Relaxed surfaces of Sr3Ga3TaSi2O14 (P321)

Miller indices refer to the conventional cell with roughly a = 8.3 Å, c = 5.1 Å. A slab's termination, or an adsorbate's site, needn't be the most stable one. Unless it was free, the lattice is the bulk crystal's, which may come from another functional.

A (12-31) slab (15 Ga, 70 O, 10 Si, 15 Sr and 5 Ta atoms), relaxed in r2SCAN with the first 46 atoms held:
115
Lattice="9.7353 0 0 -1.7567 13.003 0 0 0 28.486" pbc="T T F"
Sr 1.402 5.674 11.983
O 0.391 9.701 12.003
O 8.082 8.1 12.153
Ga 7.563 6.333 12.421
Ga 2.21 9.577 12.379
O 7.464 0.275 12.494
Si 2.313 2.154 12.524
O 3.937 2.423 12.479
O 6.587 3.619 12.534
O 3.813 5.379 12.606
O 2.588 7.802 12.577
O 7.392 11.15 12.741
Ga 4.86 3.944 13.03
Ta 4.436 7.219 13.01
O 2.169 0.654 13.189
O 4.945 9.13 13.183
O 1.48 3.289 13.278
O 8.979 5.551 13.342
Sr 5.06 0.303 13.354
Si 6.559 12.284 13.495
O 6.17 6.452 13.595
O 2.512 10.935 13.562
Sr 8.603 2.679 13.692
O 9.233 0.308 14.4
Sr -1.248 9.283 14.38
O 5.432 11.71 14.55
Ga 1.317 0.184 14.776
Ga 4.913 9.942 14.818
O 4.815 3.885 14.891
Si -0.337 5.764 14.921
O 1.288 6.033 14.876
O 3.937 7.229 14.931
O 1.163 8.988 15.003
O -0.061 11.412 14.974
O 6.499 1.757 15.138
Ga 2.21 7.553 15.427
Ta 1.786 10.829 15.406
O -0.481 4.263 15.586
O 2.295 12.74 15.579
O 8.565 6.899 15.675
O 6.329 9.16 15.739
Sr 2.41 3.913 15.75
Si 5.666 2.891 15.892
O 1.619 1.542 15.959
O 3.52 10.062 15.992
Sr 5.953 6.289 16.089
O 1.577 5.869 7.616
O 3.022 3.521 8.292
Si 1.961 4.671 8.58
Sr 1.801 8.013 8.604
O 2.694 10.544 8.71
O 0.635 3.944 9.324
Sr 4.15 1.937 9.532
O 2.671 5.677 9.883
O 6.702 1.941 9.975
Si 3.244 11.309 9.995
O 4.879 11.879 9.972
O 9.362 0.61 10.06
Ga 0.341 2.345 10.131
O 8.383 9.771 10.125
O 5.258 4.142 10.235
Ga 4.354 5.663 10.442
Ga 7.577 0.374 10.494
O 0.372 7.569 10.457
O 2.317 12.539 10.587
Ta 7.126 3.705 10.752
O 7.555 5.542 10.77
O 1.953 1.908 10.948
Sr -0.267 11.963 10.949
Si -0.555 8.722 11.048
Sr 6.024 9.727 10.968
O 5.037 7.226 11.106
O 3.433 10.107 11.127
O 8.822 3.04 11.334
Sr 5.865 12.889 16.719
O 6.598 3.938 16.783
O 4.545 2.349 16.952
Ga 8.394 3.767 17.127
Ga 4.149 0.566 17.209
O 8.35 9.686 17.205
Ga -0.463 11.237 17.158
O 2.119 7.421 17.295
Si 6.728 9.342 17.32
O 1.242 10.719 17.358
O -1.507 12.628 17.429
O 8.779 2.041 17.525
O 3.938 5.392 17.451
Sr -0.275 7.614 17.926
Ta 1.129 1.375 17.96
O 6.724 7.854 17.995
O 3.761 12.671 18
O 1.604 3.296 18.112
O 5.918 10.498 18.062
O 2.709 0.499 18.32
O 9.01 5.121 18.262
Si 3.138 6.529 18.258
Sr 3.455 10.07 18.537
O 4.099 7.63 18.963
Sr 5.001 3.637 19.159
Ga 1.061 4.481 19.372
O 2.18 5.868 19.412
Ga 8.342 1.873 19.462
Si 5.803 0.075 19.619
O 7.472 0.3 19.56
O 7.413 3.391 19.632
O 0.356 1.403 19.704
Ga 5.835 7.538 19.706
O 5.055 1.419 19.957
Ta 8.175 5.282 20.047
O 6.274 5.74 20.028
O 8.761 6.986 20.115
O 3.929 11.659 20.368
Sr 6.257 11.06 20.591
O -0.038 4.357 20.812
O 6.038 8.877 20.794

A (02-21) slab (24 Ga, 112 O, 16 Si, 24 Sr and 8 Ta atoms), relaxed in r2SCAN with the first 74 atoms held:
184
Lattice="13.1211 0 0 5.2572 15.757 0 0 0 27.1402" pbc="T T F"
Si 12.599 0.174 11.718
Sr 4.309 5.443 11.681
Si 15.228 8.053 11.718
Sr 6.938 13.322 11.681
O 4.863 1.185 11.943
O 7.492 9.063 11.943
O 11.485 3.537 12.036
O 9.668 7.056 11.981
O 14.114 11.416 12.036
O 12.297 14.935 11.981
Sr 8.99 0.75 12.103
Ta 10.493 5.255 12.103
Ga 13.796 5.266 12.077
Ga 7.858 7.247 12.128
Sr 11.618 8.629 12.103
Ta 13.121 13.133 12.103
Ga 16.424 13.145 12.077
Ga 10.487 15.126 12.128
O 8.667 4.478 12.169
O 12.233 6.2 12.224
O 11.296 12.356 12.169
O 14.862 14.079 12.224
O 15.179 6.498 12.262
O 17.807 14.377 12.262
Sr 2.429 1.693 12.524
Si 5.757 2.457 12.487
Sr 5.058 9.571 12.524
Si 8.386 10.335 12.487
O 12.755 1.078 13.087
O 14.348 3.828 13.058
O 15.383 8.956 13.087
O 16.977 11.707 13.058
O 4.659 3.438 13.224
O 7.287 11.317 13.224
O 6.993 2.045 13.409
O 9.622 9.923 13.409
Ga 11.79 2.595 13.57
Ga 14.419 10.473 13.57
O 4.803 7.153 13.731
O 7.431 15.032 13.731
O 7.506 6.866 13.916
O 10.135 14.745 13.916
O 10.108 1.961 14.053
O 10.485 5.117 14.083
O 12.736 9.84 14.053
O 13.113 12.996 14.083
Sr 8.241 4.131 14.616
Sr 10.87 12.01 14.616
Si 6.039 6.741 14.653
Si 8.667 14.619 14.653
O 13.6 5.744 14.916
O 11.424 7.751 14.878
O 16.229 13.623 14.916
O 14.052 15.63 14.878
O 2.296 2.226 14.971
Ta 14.425 3.943 15.038
Ga 4.607 3.954 15.012
Sr 15.55 7.317 15.038
O 4.925 10.104 14.971
Ga 7.235 11.833 15.012
Ta 17.053 11.821 15.038
Sr 18.179 15.195 15.038
O 12.599 3.166 15.104
Ga 11.79 5.935 15.063
O 15.228 11.044 15.104
Ga 14.419 13.814 15.063
O 3.044 4.888 15.159
O 5.99 5.186 15.197
O 5.673 12.767 15.159
O 8.618 13.065 15.197
Si 9.689 1.145 15.422
Si 12.318 9.024 15.422
Sr 6.361 0.381 15.459
Sr 8.99 8.259 15.459
O 12.526 9.294 7.964
O 4.834 12.514 8.05
O 10.052 1.583 8.086
O 2.003 4.837 8.23
O 15.385 8.401 8.245
Ga 6.087 13.763 8.175
O 5.463 15.42 8.202
O 7.247 2.211 8.347
O 9.791 9.989 8.311
Sr 13.681 6.926 8.599
O 7.743 13.408 8.69
O 3.076 0.392 8.841
Si 8.633 1.645 8.846
Si 11.154 9.322 8.774
Sr 16.112 15.109 8.765
O 5.55 8.232 8.858
O 13.918 2.519 9.012
Sr 4.948 2.703 8.972
O 5.22 5.26 9.132
O 8.143 7.66 9.104
Ga 3.757 8.647 9.105
Sr 7.624 10.043 9.111
O 10.917 15.489 9.058
Ga 1.321 0.816 9.165
O 11.015 7.743 9.33
O 3.582 10.513 9.35
O 10.362 12.932 9.318
Ta 9.283 14.489 9.285
O 8.548 0.04 9.427
O 7.962 5.236 9.368
Ta 6.451 6.583 9.356
Sr 14.104 10.409 9.375
Si 1.687 3.901 9.458
Ga 9.586 6.622 9.501
Si 4.446 11.839 9.538
Sr 11.512 2.99 9.625
Ga 12.419 14.677 9.619
O 10.508 5.164 10.127
O 13.109 13.093 10.093
O 11.556 10.187 10.213
O 16.595 12.979 10.214
O 8.978 2.436 10.289
O 13.652 4.717 10.334
O 2.917 3.381 10.416
O 5.806 11.586 10.368
Ga 7.895 3.878 10.6
Ga 10.542 11.64 10.596
O 11.378 0.61 10.789
O 0.949 0.247 10.941
O 13.936 8.428 10.867
O 3.569 8.133 10.956
O 6.183 3.315 11.143
O 8.801 11.196 11.139
O 9.066 14.499 11.142
O 6.393 6.63 11.237
O 8.031 10.462 15.901
O 5.36 2.591 15.99
O 6.223 7.692 15.993
O 8.856 15.548 16
O 8.56 2.082 16.203
O 11.18 9.957 16.178
O 10.935 0.748 16.341
O 13.571 8.562 16.286
Ga 2.525 1.23 16.525
Ga 5.148 9.13 16.554
O 8.9 5.756 16.731
O 11.432 14.034 16.726
O 11.616 5.41 16.814
O 0.832 0.668 16.884
O 3.426 8.637 16.879
O 14.136 13.779 16.912
O 16.932 11.832 17.017
O 1.35 3.826 17.052
Sr 12.275 2.662 17.547
Ga 2.791 4.798 17.522
Ga 5.454 12.369 17.617
Si 12.669 13.442 17.573
Si 10.196 5.425 17.684
O 5.92 10.312 17.744
Sr 14.658 10.331 17.692
O 12.587 11.862 17.743
O 2.302 6.477 17.755
Ta 7.937 10.471 17.78
O 5.025 14.182 17.788
O 3.437 2.044 17.867
Ta 5.209 2.708 17.85
Ga 8.632 2.735 17.984
O 8.147 8.683 18.018
Ga 11.321 10.496 18.026
O 7.226 12.37 18.019
O 10.084 3.78 18.116
O 4.479 4.469 18.053
Sr 9.084 13.959 18.053
Sr 6.86 6.428 18.152
O 6.971 3.446 18.314
Si 3.256 7.766 18.329
O 9.642 11.266 18.27
Sr 15.878 15.065 18.318
Si 5.857 15.551 18.33
O 5.817 0.902 18.399
Sr 12.842 7.257 18.558
O 4.745 7.36 18.708
O 8.85 1.128 18.925
O 10.494 6.358 18.922
O 12.343 9.422 18.931
O 7.294 15.235 18.895
Ga 7.344 0.203 18.952
O 12.539 0.641 19.031
O 12.748 14.195 19.067
O 15.325 8.576 19.197
